Relaxed crystal structures

Zr8O2N7 (P-3m1), relaxed in r2SCAN:
{"group": "P-3m1", "cell": {"a": 3.259, "c": 22.432}, "sites": [["N", "1a", 0, 0, 0], ["Zr", "2d", "1/3", "2/3", 0.0586], ["N", "2d", "2/3", "1/3", 0.1178], ["Zr", "2c", 0, 0, 0.1767], ["N", "2d", "1/3", "2/3", 0.2345], ["Zr", "2d", "2/3", "1/3", 0.2932], ["N", "2c", 0, 0, 0.3553], ["Zr", "2d", "1/3", "2/3", 0.4128], ["O", "2d", "2/3", "1/3", 0.4542]]}

Zr8O2N7 (R-3m), relaxed in r2SCAN:
{"group": "R-3m", "cell": {"a": 3.243, "c": 69.261}, "sites": [["N", "3a", 0, 0, 0], ["Zr", "6c", 0, 0, 0.3519], ["N", "6c", 0, 0, 0.706], ["Zr", "6c", 0, 0, 0.3936], ["N", "6c", 0, 0, 0.0787], ["Zr", "6c", 0, 0, 0.7638], ["N", "6c", 0, 0, 0.4523], ["Zr", "6c", 0, 0, 0.8053], ["O", "6c", 0, 0, 0.1518]]}

Zr7O2N6 (P63/mmc), relaxed in r2SCAN:
{"group": "P6_3/mmc", "cell": {"a": 3.234, "c": 40.549}, "sites": [["Zr", "2b", 0, 0, 0.25], ["N", "4f", "1/3", "2/3", 0.2149], ["Zr", "4f", "2/3", "1/3", 0.1837], ["N", "4e", 0, 0, 0.1525], ["Zr", "4f", "1/3", "2/3", 0.1175], ["N", "4e", 0, 0, 0.0818], ["Zr", "4f", "2/3", "1/3", 0.0508], ["O", "4f", "1/3", "2/3", 0.0273]]}

Zr4N5 (R-3m), relaxed in r2SCAN:
{"group": "R-3m", "cell": {"a": 3.381, "c": 33.627}, "sites": [["N", "3a", 0, 0, 0], ["Zr", "6c", 0, 0, 0.706], ["N", "6c", 0, 0, 0.407], ["Zr", "6c", 0, 0, 0.1239], ["N", "6c", 0, 0, 0.8072]]}

Zr8N9 (P-3m1), relaxed in r2SCAN:
{"group": "P-3m1", "cell": {"a": 3.308, "c": 22.186}, "sites": [["N", "1a", 0, 0, 0], ["Zr", "2d", "1/3", "2/3", 0.0586], ["N", "2d", "2/3", "1/3", 0.1173], ["Zr", "2c", 0, 0, 0.1763], ["N", "2d", "1/3", "2/3", 0.236], ["Zr", "2d", "2/3", "1/3", 0.2947], ["N", "2c", 0, 0, 0.3503], ["Zr", "2d", "2/3", "1/3", 0.4324], ["N", "2d", "1/3", "2/3", 0.459]]}

Zr8ON8 (P3m1), relaxed in r2SCAN:
{"group": "P3m1", "cell": {"a": 3.289, "c": 22.164}, "sites": [["N", "1a", 0, 0, 0], ["Zr", "1b", "1/3", "2/3", 0.0581], ["N", "1c", "2/3", "1/3", 0.1179], ["Zr", "1a", 0, 0, 0.1786], ["N", "1b", "1/3", "2/3", 0.2364], ["Zr", "1c", "2/3", "1/3", 0.2928], ["N", "1a", 0, 0, 0.3598], ["Zr", "1c", "2/3", "1/3", 0.4247], ["O", "1b", "1/3", "2/3", 0.4547], ["N", "1c", "2/3", "1/3", 0.5357], ["Zr", "1b", "1/3", "2/3", 0.5711], ["N", "1a", 0, 0, 0.645], ["Zr", "1b", "1/3", "2/3", 0.7061], ["N", "1c", "2/3", "1/3", 0.763], ["Zr", "1a", 0, 0, 0.8221], ["N", "1b", "1/3", "2/3", 0.8823], ["Zr", "1c", "2/3", "1/3", 0.9416]]}

Zr18O4N17 (C2/m), relaxed in r2SCAN:
{"group": "C2/m", "cell": {"a": 5.641, "b": 9.805, "c": 17.285, "beta": 96.09}, "sites": [["N", "2a", 0, 0, 0], ["N", "4g", 0, 0.3332, 0], ["Zr", "4i", 0.6916, 0, 0.0787], ["Zr", "8j", 0.6924, 0.3328, 0.0797], ["N", "4i", 0.3797, 0, 0.1493], ["N", "8j", 0.3826, 0.3324, 0.1495], ["Zr", "4i", 0.0698, 0, 0.2306], ["Zr", "8j", 0.0781, 0.3359, 0.2308], ["N", "4i", 0.4369, 0, 0.3125], ["N", "8j", 0.4338, 0.3371, 0.313], ["Zr", "4i", 0.8047, 0, 0.4176], ["Zr", "8j", 0.7873, 0.3367, 0.3842], ["N", "4i", 0.167, 0, 0.4501], ["O", "8j", 0.1354, 0.3242, 0.4393]]}

Zr14O3N13 (Pm), relaxed in r2SCAN:
{"group": "Pm", "cell": {"a": 5.604, "b": 3.235, "c": 20.735, "beta": 95.17}, "sites": [["Zr", "1a", 0, 0, 0], ["Zr", "1b", 0.5003, 0.5, 0], ["N", "1a", 0.3565, 0, 0.0683], ["N", "1b", 0.8561, 0.5, 0.0682], ["Zr", "1a", 0.7107, 0, 0.1319], ["Zr", "1b", 0.211, 0.5, 0.1314], ["N", "1a", 0.064, 0, 0.1911], ["N", "1b", 0.5643, 0.5, 0.1915], ["Zr", "1a", 0.4185, 0, 0.2591], ["Zr", "1b", 0.9216, 0.5, 0.2595], ["N", "1a", 0.1073, 0, 0.3259], ["N", "1b", 0.6103, 0.5, 0.3278], ["Zr", "1a", 0.7898, 0, 0.3948], ["Zr", "1b", 0.3033, 0.5, 0.3965], ["N", "1a", 0.4817, 0, 0.439], ["O", "1b", 0.9765, 0.5, 0.4378], ["O", "1a", 0.1857, 0, 0.5636], ["O", "1b", 0.6904, 0.5, 0.5636], ["Zr", "1a", 0.5356, 0, 0.6071], ["Zr", "1b", 0.0373, 0.5, 0.6105], ["N", "1a", 0.8884, 0, 0.6707], ["N", "1b", 0.3922, 0.5, 0.6702], ["Zr", "1a", 0.2475, 0, 0.7406], ["Zr", "1b", 0.7466, 0.5, 0.7404], ["N", "1a", 0.9365, 0, 0.8089], ["N", "1b", 0.4364, 0.5, 0.8089], ["Zr", "1a", 0.6236, 0, 0.8704], ["Zr", "1b", 0.1237, 0.5, 0.8704], ["N", "1a", 0.3105, 0, 0.9316], ["N", "1b", 0.8108, 0.5, 0.9315]]}

Zr8O2N7 (P3m1), relaxed in r2SCAN:
{"group": "P3m1", "cell": {"a": 3.225, "c": 23.105}, "sites": [["O", "1a", 0, 0, 0], ["Zr", "1b", "1/3", "2/3", 0.0418], ["N", "1c", "2/3", "1/3", 0.0969], ["Zr", "1a", 0, 0, 0.1595], ["N", "1c", "2/3", "1/3", 0.2191], ["Zr", "1b", "1/3", "2/3", 0.2779], ["N", "1c", "2/3", "1/3", 0.3393], ["Zr", "1a", 0, 0, 0.3943], ["N", "1b", "1/3", "2/3", 0.4503], ["Zr", "1c", "2/3", "1/3", 0.5111], ["N", "1b", "1/3", "2/3", 0.5726], ["Zr", "1a", 0, 0, 0.6275], ["N", "1c", "2/3", "1/3", 0.6827], ["Zr", "1b", "1/3", "2/3", 0.744], ["N", "1c", "2/3", "1/3", 0.8066], ["Zr", "1a", 0, 0, 0.8613], ["O", "1b", "1/3", "2/3", 0.9028]]}

Zr18O4N17 (C2/m), relaxed in PBEsol:
{"group": "C2/m", "cell": {"a": 5.607, "b": 9.743, "c": 17.088, "beta": 96.16}, "sites": [["N", "2a", 0, 0, 0], ["N", "4g", 0, 0.3331, 0], ["Zr", "4i", 0.6917, 0, 0.0786], ["Zr", "8j", 0.6924, 0.3328, 0.0794], ["N", "4i", 0.3807, 0, 0.1506], ["N", "8j", 0.3831, 0.3325, 0.1509], ["Zr", "4i", 0.0712, 0, 0.2305], ["Zr", "8j", 0.0777, 0.3353, 0.2307], ["N", "4i", 0.439, 0, 0.3124], ["N", "8j", 0.4334, 0.3377, 0.313], ["Zr", "4i", 0.8053, 0, 0.4154], ["Zr", "8j", 0.7885, 0.3367, 0.3851], ["N", "4i", 0.1674, 0, 0.4507], ["O", "8j", 0.1366, 0.3244, 0.4405]]}

Zr14O3N13 (Pm), relaxed in PBEsol:
{"group": "Pm", "cell": {"a": 5.612, "b": 3.238, "c": 19.611, "beta": 95.46}, "sites": [["Zr", "1a", 0, 0, 0], ["Zr", "1b", 0.4999, 0.5, 0.0002], ["N", "1a", 0.6901, 0, 0.0712], ["N", "1b", 0.1901, 0.5, 0.0711], ["Zr", "1a", 0.3788, 0, 0.1374], ["Zr", "1b", 0.879, 0.5, 0.1371], ["N", "1a", 0.0664, 0, 0.2005], ["N", "1b", 0.5666, 0.5, 0.2006], ["Zr", "1a", 0.7584, 0, 0.2711], ["Zr", "1b", 0.2543, 0.5, 0.2705], ["N", "1a", 0.11, 0, 0.3418], ["N", "1b", 0.6172, 0.5, 0.3422], ["Zr", "1a", 0.4733, 0, 0.4081], ["Zr", "1b", 0.9668, 0.5, 0.4157], ["N", "1a", 0.8122, 0, 0.4616], ["O", "1b", 0.322, 0.5, 0.4525], ["O", "1a", 0.4981, 0, 0.5515], ["O", "1b", 0.0354, 0.5, 0.5487], ["Zr", "1a", 0.855, 0, 0.5805], ["Zr", "1b", 0.3707, 0.5, 0.6036], ["N", "1a", 0.212, 0, 0.6631], ["N", "1b", 0.7306, 0.5, 0.6589], ["Zr", "1a", 0.5809, 0, 0.7324], ["Zr", "1b", 0.0735, 0.5, 0.7302], ["N", "1a", 0.9346, 0, 0.7991], ["N", "1b", 0.4322, 0.5, 0.7991], ["Zr", "1a", 0.2889, 0, 0.8649], ["Zr", "1b", 0.7879, 0.5, 0.8648], ["N", "1a", 0.6432, 0, 0.9301], ["N", "1b", 0.1437, 0.5, 0.9301]]}

Zr19O4N17 (P3m1), relaxed in PBEsol:
{"group": "P3m1", "cell": {"a": 3.2, "c": 53.932}, "sites": [["O", "1a", 0, 0, 0], ["Zr", "1b", "1/3", "2/3", 0.0202], ["N", "1a", 0, 0, 0.0467], ["Zr", "1c", "2/3", "1/3", 0.0696], ["N", "1b", "1/3", "2/3", 0.0944], ["Zr", "1a", 0, 0, 0.1199], ["N", "1b", "1/3", "2/3", 0.1457], ["Zr", "1c", "2/3", "1/3", 0.1691], ["N", "1a", 0, 0, 0.1932], ["Zr", "1b", "1/3", "2/3", 0.219], ["N", "1a", 0, 0, 0.2448], ["Zr", "1c", "2/3", "1/3", 0.2683], ["N", "1b", "1/3", "2/3", 0.2921], ["Zr", "1a", 0, 0, 0.318], ["N", "1b", "1/3", "2/3", 0.3441], ["Zr", "1c", "2/3", "1/3", 0.3676], ["O", "1a", 0, 0, 0.3858], ["O", "1c", "2/3", "1/3", 0.4287], ["Zr", "1a", 0, 0, 0.4467], ["N", "1b", "1/3", "2/3", 0.4702], ["Zr", "1c", "2/3", "1/3", 0.4964], ["N", "1b", "1/3", "2/3", 0.5222], ["Zr", "1a", 0, 0, 0.5459], ["N", "1c", "2/3", "1/3", 0.5695], ["Zr", "1b", "1/3", "2/3", 0.5953], ["N", "1c", "2/3", "1/3", 0.6211], ["Zr", "1a", 0, 0, 0.6449], ["N", "1b", "1/3", "2/3", 0.6686], ["Zr", "1c", "2/3", "1/3", 0.6943], ["N", "1b", "1/3", "2/3", 0.7201], ["Zr", "1a", 0, 0, 0.744], ["N", "1c", "2/3", "1/3", 0.7675], ["Zr", "1b", "1/3", "2/3", 0.7933], ["N", "1c", "2/3", "1/3", 0.8192], ["Zr", "1a", 0, 0, 0.8431], ["N", "1b", "1/3", "2/3", 0.8665], ["Zr", "1c", "2/3", "1/3", 0.8921], ["N", "1b", "1/3", "2/3", 0.9185], ["Zr", "1a", 0, 0, 0.9425], ["O", "1c", "2/3", "1/3", 0.9592]]}

Zr19O4N17 (R3m), relaxed in r2SCAN:
{"group": "R3m", "cell": {"a": 3.223, "c": 164.064}, "sites": [["O", "3a", 0, 0, 0], ["Zr", "3a", 0, 0, 0.673], ["N", "3a", 0, 0, 0.0155], ["Zr", "3a", 0, 0, 0.3565], ["N", "3a", 0, 0, 0.6977], ["Zr", "3a", 0, 0, 0.0396], ["N", "3a", 0, 0, 0.715], ["Zr", "3a", 0, 0, 0.3893], ["N", "3a", 0, 0, 0.0638], ["Zr", "3a", 0, 0, 0.7392], ["N", "3a", 0, 0, 0.0812], ["Zr", "3a", 0, 0, 0.4222], ["N", "3a", 0, 0, 0.7633], ["Zr", "3a", 0, 0, 0.1053], ["N", "3a", 0, 0, 0.7808], ["Zr", "3a", 0, 0, 0.4551], ["O", "3a", 0, 0, 0.1277], ["O", "3a", 0, 0, 0.4748], ["Zr", "3a", 0, 0, 0.1473], ["N", "3a", 0, 0, 0.8217], ["Zr", "3a", 0, 0, 0.4972], ["N", "3a", 0, 0, 0.8392], ["Zr", "3a", 0, 0, 0.1802], ["N", "3a", 0, 0, 0.5213], ["Zr", "3a", 0, 0, 0.8633], ["N", "3a", 0, 0, 0.5387], ["Zr", "3a", 0, 0, 0.2131], ["N", "3a", 0, 0, 0.8875], ["Zr", "3a", 0, 0, 0.5628], ["N", "3a", 0, 0, 0.9049], ["Zr", "3a", 0, 0, 0.246], ["N", "3a", 0, 0, 0.587], ["Zr", "3a", 0, 0, 0.929], ["N", "3a", 0, 0, 0.6044], ["Zr", "3a", 0, 0, 0.2788], ["N", "3a", 0, 0, 0.9532], ["Zr", "3a", 0, 0, 0.6285], ["N", "3a", 0, 0, 0.9707], ["Zr", "3a", 0, 0, 0.3118], ["O", "3a", 0, 0, 0.6509]]}
